Relaxed point defects in FeW17Si36 (P4/mmm)

Each is one defect in a periodic cell, named by the atoms that it adds and removes. Nearby atoms may have rearranged, and its site needn't be the most stable one. Unless it was free, the lattice is the bulk crystal's, which may come from another functional.

One interstitial H atom (Fe2HSi72W34), relaxed in r2SCAN with the lattice free:
109
Lattice="0 9.6316 0.0013 9.635 0 0 0 -0.0021 -15.5825" pbc="T T T"
Si 1.584 1.577 -14.334
Si 4.819 1.61 -14.305
Si 8.055 1.577 -14.334
Si 1.617 4.811 -14.304
Si 4.819 4.811 -14.314
Si 8.022 4.811 -14.304
Si 1.584 8.045 -14.332
Si 4.819 8.012 -14.304
Si 8.055 8.045 -14.332
Si 0.002 3.21 -12.995
Si 3.207 3.199 -12.991
Si 6.432 3.199 -12.991
Si 0.002 6.412 -12.993
Si 3.207 6.423 -12.99
Si 6.432 6.423 -12.99
Si 0.002 9.626 -12.99
Si 3.218 9.627 -12.994
Si 6.421 9.627 -12.994
W 1.6 1.592 -11.702
W 4.819 1.602 -11.7
W 8.039 1.592 -11.702
W 1.608 4.81 -11.699
W 4.819 4.811 -11.701
W 8.031 4.81 -11.699
W 1.6 8.029 -11.7
W 4.819 8.022 -11.7
W 8.039 8.029 -11.7
Si 0.002 3.21 -10.414
Si 3.209 3.202 -10.418
Si 6.429 3.202 -10.418
Si 0.002 6.412 -10.412
Si 3.207 6.423 -10.417
Si 6.432 6.423 -10.417
Si 0.002 9.625 -10.415
Si 3.221 9.623 -10.414
Si 6.418 9.623 -10.414
Si 1.606 1.576 -9.091
Si 4.819 1.612 -9.101
Si 8.033 1.576 -9.091
Si 1.622 4.816 -9.099
Si 4.819 4.824 -9.093
Si 8.017 4.816 -9.099
Si 1.59 8.036 -9.074
Si 4.819 8.007 -9.099
Si 8.049 8.036 -9.074
W 0.002 3.205 -7.798
W 3.213 3.211 -7.805
W 6.426 3.211 -7.805
W 0.002 6.393 -7.802
W 3.213 6.42 -7.805
W 6.426 6.42 -7.805
Fe 0.002 9.554 -7.842
W 3.228 9.629 -7.802
W 6.411 9.629 -7.802
H 0.002 1.541 -7.046
Si 1.734 1.603 -6.493
Si 4.819 1.612 -6.509
Si 7.905 1.603 -6.493
Si 1.621 4.821 -6.511
Si 4.819 4.82 -6.524
Si 8.018 4.821 -6.511
Si 1.585 8.045 -6.541
Si 4.819 8.008 -6.514
Si 8.054 8.045 -6.541
Si 0.002 3.24 -5.178
Si 3.223 3.227 -5.181
Si 6.416 3.227 -5.181
Si 0.002 6.416 -5.197
Si 3.207 6.426 -5.193
Si 6.432 6.426 -5.193
Si 0.002 9.612 -5.185
Si 3.231 9.606 -5.186
Si 6.408 9.606 -5.186
W 1.602 1.596 -3.917
W 4.819 1.605 -3.907
W 8.037 1.596 -3.917
W 1.609 4.816 -3.906
W 4.819 4.818 -3.904
W 8.029 4.816 -3.906
W 1.6 8.031 -3.905
W 4.819 8.02 -3.905
W 8.038 8.031 -3.905
Si 0.002 -0.001 -2.62
Si 0.002 3.213 -2.611
Si 3.207 3.201 -2.613
Si 6.432 3.201 -2.613
Si 0.002 6.416 -2.61
Si 3.206 6.426 -2.612
Si 6.433 6.426 -2.612
Si 3.218 9.63 -2.61
Si 6.421 9.63 -2.61
Si 1.585 1.579 -1.274
Si 4.819 1.613 -1.301
Si 8.054 1.579 -1.274
Si 1.617 4.814 -1.3
Si 4.819 4.814 -1.29
Si 8.022 4.814 -1.3
Si 1.584 8.047 -1.273
Si 4.819 8.015 -1.299
Si 8.054 8.047 -1.273
W 0.002 3.221 -0.014
W 3.212 3.206 -0.013
W 6.427 3.206 -0.013
W 0.002 6.405 -0.012
W 3.212 6.42 -0.011
W 6.427 6.42 -0.011
Fe 0.002 9.63 -0.014
W 3.227 9.63 -0.012
W 6.412 9.63 -0.012
